Relaxed structures from a DFT study of C2H4 adsorbed on Mo/Si-terminated tetragonal MoSi2(110)

They can include metastable forms and reference structures, such as a clean host or a free molecule. Learned potentials proposed many of the starting structures, and made any amorphous part.

A slab (C2H4Mo28Si56), relaxed in rev-vdW-DF2 with the first 42 atoms held:
90
Lattice="12.0174 0 0 -6.0044 10.4182 0 0 0 22.5" pbc="T T F"
Si 10.746 0.245 6
Mo 8.155 0.744 6
Si 5.564 1.243 6
Si 3.021 1.733 6
Mo 0.43 2.232 6
Si 9.857 2.732 6
Si 7.314 3.222 6
Mo 4.723 3.721 6
Si 2.132 4.22 6
Si -0.411 4.71 6
Mo -3.002 5.209 6
Si 6.424 5.708 6
Si 3.881 6.198 6
Mo 1.29 6.697 6
Si -1.301 7.197 6
Si -3.844 7.686 6
Mo 5.583 8.186 6
Si 2.992 8.685 6
Si 0.449 9.175 6
Mo -2.142 9.674 6
Si -4.733 10.173 6
Mo 0 0 8.274
Si 9.426 0.499 8.274
Si 6.884 0.989 8.274
Mo 4.293 1.488 8.274
Si 1.702 1.988 8.274
Si -0.841 2.477 8.274
Mo 8.585 2.977 8.274
Si 5.994 3.476 8.274
Si 3.451 3.966 8.274
Mo 0.86 4.465 8.274
Si -1.731 4.964 8.274
Si 7.744 5.454 8.274
Mo 5.153 5.953 8.274
Si 2.562 6.452 8.274
Si 0.019 6.942 8.274
Mo -2.572 7.441 8.274
Si 6.854 7.941 8.274
Si 4.312 8.431 8.274
Mo 1.721 8.93 8.274
Si -0.871 9.429 8.274
Si -3.413 9.919 8.274
Mo 8.157 0.755 10.506
Mo 0.428 2.223 10.506
Mo 4.73 3.714 10.503
Mo -2.994 5.21 10.521
Si 3.897 6.188 10.544
Si -1.315 7.207 10.544
Mo 5.575 8.185 10.521
Mo -2.149 9.682 10.503
Si 10.741 0.245 10.559
Si 5.571 1.245 10.558
Si 3.014 1.733 10.558
Si 9.862 2.733 10.559
Si 7.32 3.226 10.565
Si 2.131 4.2 10.576
Si -0.41 4.702 10.595
Si 6.439 5.703 10.561
Mo 1.291 6.698 10.623
Si -3.858 7.692 10.561
Si 2.991 8.694 10.595
Si 0.449 9.196 10.576
Si -4.739 10.17 10.565
Mo 4.293 1.489 12.698
Mo 8.601 2.982 12.714
Mo 5.18 5.925 12.697
Mo -2.599 7.472 12.697
Mo 5.997 10.415 12.714
Si 9.402 0.494 12.795
Si 6.908 1.011 12.815
Si 1.678 1.968 12.816
Si -0.817 2.484 12.796
Si 5.987 3.46 12.81
Si 3.515 3.927 12.794
Mo 0.871 4.399 12.758
Si 7.79 5.464 12.833
Si 2.687 6.367 12.838
Si -0.106 7.029 12.838
Si 6.808 7.932 12.833
Mo 1.711 8.998 12.757
Si -0.934 9.47 12.794
Si -3.406 9.936 12.81
Si -1.741 4.988 12.865
Si 4.322 8.408 12.864
C 1.761 6.109 14.53
C 0.819 7.294 14.53
H 1.166 5.141 14.709
H 1.415 8.261 14.706
H 2.525 6.06 15.326
H 0.055 7.346 15.327

A slab (C2H4Mo28Si56), relaxed in rev-vdW-DF2 with the first 42 atoms held:
90
Lattice="12.0174 0 0 -6.0044 10.4182 0 0 0 22.5" pbc="T T F"
Si 10.746 0.245 6
Mo 8.155 0.744 6
Si 5.564 1.243 6
Si 3.021 1.733 6
Mo 0.43 2.232 6
Si 9.857 2.732 6
Si 7.314 3.222 6
Mo 4.723 3.721 6
Si 2.132 4.22 6
Si -0.411 4.71 6
Mo -3.002 5.209 6
Si 6.424 5.708 6
Si 3.881 6.198 6
Mo 1.29 6.697 6
Si -1.301 7.197 6
Si -3.844 7.686 6
Mo 5.583 8.186 6
Si 2.992 8.685 6
Si 0.449 9.175 6
Mo -2.142 9.674 6
Si -4.733 10.173 6
Mo 0 0 8.274
Si 9.426 0.499 8.274
Si 6.884 0.989 8.274
Mo 4.293 1.488 8.274
Si 1.702 1.988 8.274
Si -0.841 2.477 8.274
Mo 8.585 2.977 8.274
Si 5.994 3.476 8.274
Si 3.451 3.966 8.274
Mo 0.86 4.465 8.274
Si -1.731 4.964 8.274
Si 7.744 5.454 8.274
Mo 5.153 5.953 8.274
Si 2.562 6.452 8.274
Si 0.019 6.942 8.274
Mo -2.572 7.441 8.274
Si 6.854 7.941 8.274
Si 4.312 8.431 8.274
Mo 1.721 8.93 8.274
Si -0.871 9.429 8.274
Si -3.413 9.919 8.274
Mo 8.153 0.743 10.514
Mo 0.43 2.232 10.514
Mo 4.724 3.722 10.514
Mo -2.997 5.229 10.532
Mo 1.292 6.698 10.52
Mo 5.581 8.185 10.52
Mo -2.148 9.653 10.532
Si 10.744 0.245 10.568
Si 5.563 1.244 10.566
Si 3.021 1.735 10.567
Si 9.857 2.73 10.567
Si 7.314 3.221 10.566
Si 2.133 4.22 10.568
Si -0.408 4.71 10.568
Si 6.422 5.708 10.564
Si 3.879 6.198 10.572
Si -1.297 7.195 10.568
Si -3.847 7.688 10.568
Si 2.994 8.685 10.572
Si 0.451 9.175 10.564
Si -4.736 10.173 10.568
Mo 4.292 1.488 12.717
Mo 8.586 2.977 12.717
Mo 0.861 4.466 12.719
Mo 5.159 5.95 12.717
Mo 1.714 8.933 12.717
Mo 6.012 10.417 12.719
Si 9.397 0.493 12.819
Si 6.912 0.993 12.823
Si 1.674 1.993 12.825
Si -0.813 2.472 12.825
Si 5.965 3.471 12.823
Si 3.48 3.972 12.819
Si -1.745 4.941 12.819
Si 7.749 5.433 12.806
Si 2.533 6.463 12.835
Si 0.033 6.944 12.831
Si 6.84 7.939 12.831
Si 4.34 8.42 12.835
Si -0.876 9.45 12.805
Si -3.399 9.942 12.819
Mo -2.572 7.441 12.855
C -1.876 7.361 15.152
C -3.269 7.522 15.152
H -1.446 6.384 15.384
H 8.107 6.671 15.389
H -1.234 8.211 15.39
H -3.699 8.498 15.384

A slab (C2H4Mo28Si56), relaxed in rev-vdW-DF2 with the first 42 atoms held:
90
Lattice="12.0174 0 0 -6.0044 10.4182 0 0 0 22.5" pbc="T T F"
Si 10.746 0.245 6
Mo 8.155 0.744 6
Si 5.564 1.243 6
Si 3.021 1.733 6
Mo 0.43 2.232 6
Si 9.857 2.732 6
Si 7.314 3.222 6
Mo 4.723 3.721 6
Si 2.132 4.22 6
Si -0.411 4.71 6
Mo -3.002 5.209 6
Si 6.424 5.708 6
Si 3.881 6.198 6
Mo 1.29 6.697 6
Si -1.301 7.197 6
Si -3.844 7.686 6
Mo 5.583 8.186 6
Si 2.992 8.685 6
Si 0.449 9.175 6
Mo -2.142 9.674 6
Si -4.733 10.173 6
Mo 0 0 8.274
Si 9.426 0.499 8.274
Si 6.884 0.989 8.274
Mo 4.293 1.488 8.274
Si 1.702 1.988 8.274
Si -0.841 2.477 8.274
Mo 8.585 2.977 8.274
Si 5.994 3.476 8.274
Si 3.451 3.966 8.274
Mo 0.86 4.465 8.274
Si -1.731 4.964 8.274
Si 7.744 5.454 8.274
Mo 5.153 5.953 8.274
Si 2.562 6.452 8.274
Si 0.019 6.942 8.274
Mo -2.572 7.441 8.274
Si 6.854 7.941 8.274
Si 4.312 8.431 8.274
Mo 1.721 8.93 8.274
Si -0.871 9.429 8.274
Si -3.413 9.919 8.274
Mo 8.156 0.745 10.514
Mo 0.436 2.253 10.532
Mo 4.724 3.722 10.52
Mo 9.013 5.208 10.52
Mo 1.285 6.677 10.532
Mo 5.581 8.185 10.514
Mo -2.142 9.674 10.515
Si 10.747 0.244 10.566
Si 5.566 1.243 10.568
Si 3.024 1.734 10.569
Si 9.854 2.731 10.563
Si 7.311 3.221 10.571
Si 2.135 4.218 10.568
Si -0.414 4.712 10.568
Si 6.426 5.709 10.571
Si 3.884 6.198 10.563
Si -1.304 7.196 10.569
Si -3.845 7.687 10.568
Si 2.991 8.686 10.566
Si 0.449 9.176 10.568
Si -4.733 10.172 10.567
Mo 0 0.002 12.717
Mo 4.294 1.49 12.72
Mo 8.591 2.972 12.716
Mo 5.147 5.958 12.716
Mo -2.573 7.439 12.72
Mo 1.72 8.928 12.717
Si 9.398 0.494 12.823
Si 6.913 0.993 12.82
Si 1.687 1.964 12.823
Si -0.837 2.458 12.802
Si 5.966 3.487 12.835
Si 3.468 3.97 12.83
Si -1.747 4.959 12.83
Si 7.772 5.443 12.835
Si 2.558 6.472 12.802
Si 0.033 6.966 12.823
Si 6.825 7.936 12.82
Si 4.34 8.435 12.823
Si -0.898 9.434 12.826
Si -3.386 9.914 12.826
Mo 0.86 4.465 12.855
C 1.56 4.436 15.151
C 0.16 4.495 15.151
H 2.061 3.493 15.383
H -0.419 3.6 15.39
H 2.139 5.33 15.39
H -0.34 5.437 15.383

A slab (C2H4Mo28Si56), relaxed in rev-vdW-DF2 with the first 42 atoms held:
90
Lattice="12.0174 0 0 -6.0044 10.4182 0 0 0 22.5" pbc="T T F"
Si 10.746 0.245 6
Mo 8.155 0.744 6
Si 5.564 1.243 6
Si 3.021 1.733 6
Mo 0.43 2.232 6
Si 9.857 2.732 6
Si 7.314 3.222 6
Mo 4.723 3.721 6
Si 2.132 4.22 6
Si -0.411 4.71 6
Mo -3.002 5.209 6
Si 6.424 5.708 6
Si 3.881 6.198 6
Mo 1.29 6.697 6
Si -1.301 7.197 6
Si -3.844 7.686 6
Mo 5.583 8.186 6
Si 2.992 8.685 6
Si 0.449 9.175 6
Mo -2.142 9.674 6
Si -4.733 10.173 6
Mo 0 0 8.274
Si 9.426 0.499 8.274
Si 6.884 0.989 8.274
Mo 4.293 1.488 8.274
Si 1.702 1.988 8.274
Si -0.841 2.477 8.274
Mo 8.585 2.977 8.274
Si 5.994 3.476 8.274
Si 3.451 3.966 8.274
Mo 0.86 4.465 8.274
Si -1.731 4.964 8.274
Si 7.744 5.454 8.274
Mo 5.153 5.953 8.274
Si 2.562 6.452 8.274
Si 0.019 6.942 8.274
Mo -2.572 7.441 8.274
Si 6.854 7.941 8.274
Si 4.312 8.431 8.274
Mo 1.721 8.93 8.274
Si -0.871 9.429 8.274
Si -3.413 9.919 8.274
Mo 8.149 0.724 10.533
Mo 0.428 2.232 10.514
Mo 4.723 3.721 10.514
Mo -3.001 5.21 10.514
Mo 1.296 6.718 10.532
Mo 5.585 8.186 10.52
Mo -2.144 9.673 10.52
Si 10.749 0.245 10.563
Si 5.561 1.243 10.568
Si 3.02 1.733 10.568
Si 9.855 2.732 10.566
Si 7.314 3.223 10.567
Si 2.131 4.218 10.567
Si -0.41 4.709 10.566
Si 6.426 5.708 10.568
Si 3.884 6.198 10.568
Si -1.303 7.196 10.563
Si -3.846 7.686 10.571
Si 2.995 8.683 10.569
Si 0.446 9.176 10.568
Si -4.731 10.174 10.572
Mo 12.011 0.004 12.717
Mo 4.291 1.486 12.72
Mo 8.584 2.975 12.717
Mo 0.861 4.466 12.717
Mo 5.154 5.955 12.719
Mo -2.566 7.437 12.717
Si 9.422 0.519 12.804
Si 6.898 1.012 12.822
Si 1.672 1.982 12.819
Si -0.813 2.482 12.823
Si 5.967 3.481 12.825
Si 3.479 3.961 12.825
Si -1.76 4.96 12.823
Si 7.773 5.459 12.819
Si 2.547 6.428 12.821
Si 0.023 6.922 12.803
Si 6.826 7.952 12.835
Si 4.327 8.434 12.831
Si -0.886 9.425 12.831
Si -3.385 9.908 12.835
Mo 1.72 8.929 12.855
C 2.421 8.879 15.152
C 1.022 8.974 15.152
H 2.897 7.924 15.383
H 0.421 8.094 15.39
H 3.022 9.759 15.39
H 0.546 9.929 15.385
